Relaxed surfaces of AgCu6Au6 (I4/mmm)

Miller indices refer to the conventional cell with roughly a = 2.8 Å, c = 47.9 Å. A slab's termination, or an adsorbate's site, needn't be the most stable one. Unless it was free, the lattice is the bulk crystal's, which may come from another functional.

A (001) slab (1 Ag, 6 Au and 6 Cu atoms), relaxed in r2SCAN with the first 7 atoms held:
13
Lattice="2.8554 0 0 0 2.8554 0 0 0 35.7663" pbc="T T F"
Au 1.428 1.428 12.893
Cu 0 0 14.678
Au 1.428 1.428 16.459
Cu 0 0 18.233
Cu 1.428 1.428 19.667
Au 0 0 21.441
Cu 1.428 1.428 23.222
Ag 0 0 7.243
Au 1.428 1.428 9.334
Cu 0 0 11.111
Au 0 0 25.004
Cu 1.428 1.428 26.806
Au 0 0 28.531

A (1 0 13) slab (5 Ag, 30 Au and 30 Cu atoms), relaxed in r2SCAN:
65
Lattice="2.8554 0 0 -1.4277 29.9453 0 0 0 23.7672" pbc="T T F"
Au 0 7.858 7.228
Au 0.001 12.405 7.183
Au 0.001 16.962 7.217
Cu 1.428 14.662 7.294
Ag 1.428 19.506 7.32
Au 1.428 1.208 7.394
Cu 1.428 10.114 7.386
Cu 0.001 3.455 7.477
Cu 1.429 5.543 7.472
Au 0.001 22.14 7.558
Cu 1.429 24.371 7.552
Au 0.001 26.68 7.561
Cu 1.428 28.904 7.727
Cu 1.428 8.401 9.427
Cu 1.428 12.91 9.385
Cu 0 1.805 9.548
Cu 1.428 3.852 9.455
Au 0.001 15.152 9.492
Au 0.001 6.135 9.639
Au 0.001 10.66 9.609
Ag 1.428 17.7 9.675
Au 0.001 20.224 9.75
Cu 1.428 22.508 9.813
Au 0.001 24.796 9.752
Cu 1.428 27.15 9.794
Au 0 29.49 9.931
Cu 1.428 1.795 11.57
Au -0.001 13.152 11.646
Au 0 4.045 11.711
Au 0 8.581 11.705
Cu 1.427 10.868 11.846
Cu 1.428 6.297 11.86
Ag 1.428 15.787 11.884
Cu 1.428 20.707 11.922
Cu 1.428 25.278 11.907
Au 0.001 18.423 12.121
Au 0 22.994 12.062
Au 0 27.529 12.057
Cu 1.428 29.779 12.197
Au 0 2.084 13.836
Cu 1.428 4.424 13.974
Au -0.001 6.779 14.016
Cu 1.427 9.067 13.954
Au -0.001 11.351 14.017
Ag 1.428 13.875 14.093
Au -0.001 25.439 14.129
Au -0.001 20.914 14.159
Cu 0 29.77 14.219
Au -0.001 16.423 14.275
Cu 1.428 23.174 14.341
Cu 1.428 27.722 14.313
Cu 1.427 18.664 14.382
Cu 1.427 2.67 16.041
Au -0.001 4.895 16.206
Cu 1.427 7.204 16.215
Au -0.001 9.435 16.209
Cu 1.427 26.031 16.295
Cu -0.001 28.12 16.29
Au -0.001 0.422 16.374
Ag 1.427 12.068 16.447
Cu 1.427 21.461 16.382
Cu 1.427 16.912 16.473
Au 0 23.717 16.54
Au -0.001 14.612 16.55
Au -0.001 19.17 16.584

A (107) slab (4 Ag, 24 Au and 24 Cu atoms), relaxed in r2SCAN with the first 20 atoms held:
52
Lattice="2.8554 0 0 -1.4277 25.5368 0 0 0 24.4761" pbc="T T F"
Au 1.428 0.287 10.445
Au 1.428 7.962 10.606
Cu 1.428 15.303 10.625
Ag 1.428 23.302 10.924
Cu 0 5.764 11.223
Au 0 13.105 11.242
Au 0 20.78 11.403
Au 1.428 3.563 11.838
Cu 1.428 10.914 11.862
Cu 1.428 18.584 12.021
Cu 0 1.365 12.455
Cu 0 9.036 12.614
Au 0 16.387 12.638
Au 0 24.707 13.073
Au 1.428 6.844 13.234
Cu 1.428 14.185 13.253
Ag 1.428 22.184 13.552
Cu 0 4.647 13.851
Au 0 11.988 13.87
Au 0 19.662 14.031
Au 0 18.551 7.443
Cu 0 3.434 7.531
Cu 0 11.335 7.568
Au 1.428 1.309 7.793
Au 1.428 9.174 7.902
Cu 1.428 16.375 8.114
Ag 1.428 24.391 8.24
Au 0 14.195 8.454
Cu 0 7.027 8.56
Au 0 21.966 8.717
Au 1.427 4.891 9.115
Cu 1.428 12.113 9.317
Cu 1.428 19.799 9.326
Cu 0 2.523 9.842
Cu 0 10.151 9.979
Au 0.001 17.554 10.061
Au 1.427 2.395 14.416
Cu 1.428 9.798 14.497
Cu 1.428 17.426 14.634
Cu 0 0.151 15.15
Cu 0 7.836 15.16
Au 0 15.059 15.361
Au 0 23.52 15.76
Cu 1.428 12.923 15.916
Au 1.427 5.754 16.022
Ag 1.427 21.095 16.236
Cu 0 3.574 16.362
Au 0 10.776 16.574
Au 0 18.641 16.683
Cu 1.428 8.615 16.908
Cu 1.428 16.515 16.945
Au 1.428 1.398 17.033

A (110) slab (6 Ag, 36 Au and 36 Cu atoms), relaxed in r2SCAN:
78
Lattice="4.0381 0 0 -2.0191 23.5 0 0 0 24.4953" pbc="T T F"
Ag 0 0 7.096
Au 2.019 2.188 7.189
Au 2.019 5.69 7.209
Au 2.019 9.325 7.181
Au 0 14.175 7.181
Au 0 17.81 7.209
Au 0 21.312 7.189
Cu 0 3.917 7.302
Cu 0 7.492 7.291
Cu 0 11.035 7.3
Cu 2.019 12.465 7.3
Cu 2.019 16.008 7.291
Cu 2.019 19.583 7.302
Ag 2.019 0 9.128
Au 0 2.082 9.198
Cu 2.019 3.895 9.205
Au 0 5.701 9.239
Cu 2.019 7.482 9.163
Au 0 9.245 9.234
Cu 2.019 11.007 9.242
Cu 0 12.493 9.242
Au 2.019 14.255 9.234
Cu 0 16.018 9.163
Au 2.019 17.799 9.239
Cu 0 19.605 9.205
Au 2.019 21.418 9.198
Ag 0 0 11.218
Au 2.019 2.121 11.234
Cu 0 3.877 11.205
Au 2.019 5.672 11.243
Cu 0 7.464 11.241
Au 2.019 9.242 11.241
Cu 0 11.022 11.24
Cu 2.019 12.478 11.24
Au 0 14.258 11.241
Cu 2.019 16.036 11.241
Au 0 17.828 11.243
Cu 2.019 19.623 11.205
Au 0 21.379 11.234
Ag 2.019 0 13.277
Au 0 2.121 13.262
Cu 2.019 3.877 13.291
Au 0 5.672 13.252
Cu 2.019 7.464 13.254
Au 0 9.242 13.254
Cu 2.019 11.022 13.255
Cu 0 12.478 13.255
Au 2.019 14.258 13.254
Cu 0 16.036 13.254
Au 2.019 17.828 13.252
Cu 0 19.623 13.291
Au 2.019 21.379 13.262
Au 2.019 2.082 15.298
Cu 0 3.895 15.291
Au 2.019 5.701 15.257
Cu 0 7.482 15.332
Au 2.019 9.245 15.261
Cu 0 11.007 15.253
Cu 2.019 12.493 15.253
Au 0 14.255 15.261
Cu 2.019 16.018 15.332
Au 0 17.799 15.257
Cu 2.019 19.605 15.291
Au 0 21.418 15.298
Ag 0 0 15.368
Cu 2.019 3.917 17.193
Cu 2.019 7.492 17.204
Cu 2.019 11.035 17.196
Cu 0 12.465 17.196
Cu 0 16.008 17.204
Cu 0 19.583 17.193
Au 0 2.188 17.306
Au 0 5.69 17.287
Au 0 9.325 17.315
Au 2.019 14.175 17.315
Au 2.019 17.81 17.287
Au 2.019 21.312 17.306
Ag 2.019 0 17.399

A (001) slab (4 Ag, 24 Au and 24 Cu atoms), relaxed in r2SCAN:
52
Lattice="2.8554 0 0 0 11.4215 0 0 0 37.9" pbc="T T F"
Ag 0 8.601 7.383
Ag 0 11.393 7.386
Au 1.428 1.515 9.287
Au 1.428 7.052 9.28
Au 1.428 4.283 9.413
Au 1.428 9.995 9.464
Cu 0 0.103 11.114
Cu 0 2.818 11.122
Cu 0 5.753 11.118
Cu 0 8.461 11.111
Au 1.428 9.992 12.814
Au 1.428 4.287 12.882
Au 1.428 1.435 12.954
Au 1.428 7.131 12.952
Cu 0 2.909 14.692
Cu 0 5.667 14.703
Cu 0 8.629 14.667
Cu 0 11.35 14.666
Au 1.428 1.423 16.401
Au 1.428 7.155 16.42
Au 1.428 4.276 16.517
Au 1.428 9.987 16.51
Cu 0 0.042 18.205
Cu 0 2.802 18.249
Cu 0 5.754 18.207
Cu 0 8.537 18.266
Cu 1.428 4.312 19.634
Cu 1.428 1.386 19.695
Cu 1.428 7.095 19.693
Cu 1.428 10.047 19.651
Au 0 2.862 21.39
Au 0 8.574 21.383
Au 0 0.005 21.499
Au 0 5.694 21.48
Cu 1.428 1.5 23.233
Cu 1.428 4.22 23.233
Cu 1.428 7.182 23.197
Cu 1.428 9.941 23.208
Au 0 5.719 24.948
Au 0 11.414 24.946
Au 0 8.563 25.018
Au 0 2.857 25.086
Cu 1.428 1.325 26.786
Cu 1.428 4.388 26.789
Cu 1.428 7.096 26.782
Cu 1.428 10.031 26.778
Au 0 2.854 28.436
Au 0 8.566 28.487
Au 0 5.797 28.62
Au 0 11.334 28.613
Ag 1.428 1.457 30.514
Ag 1.428 4.248 30.517
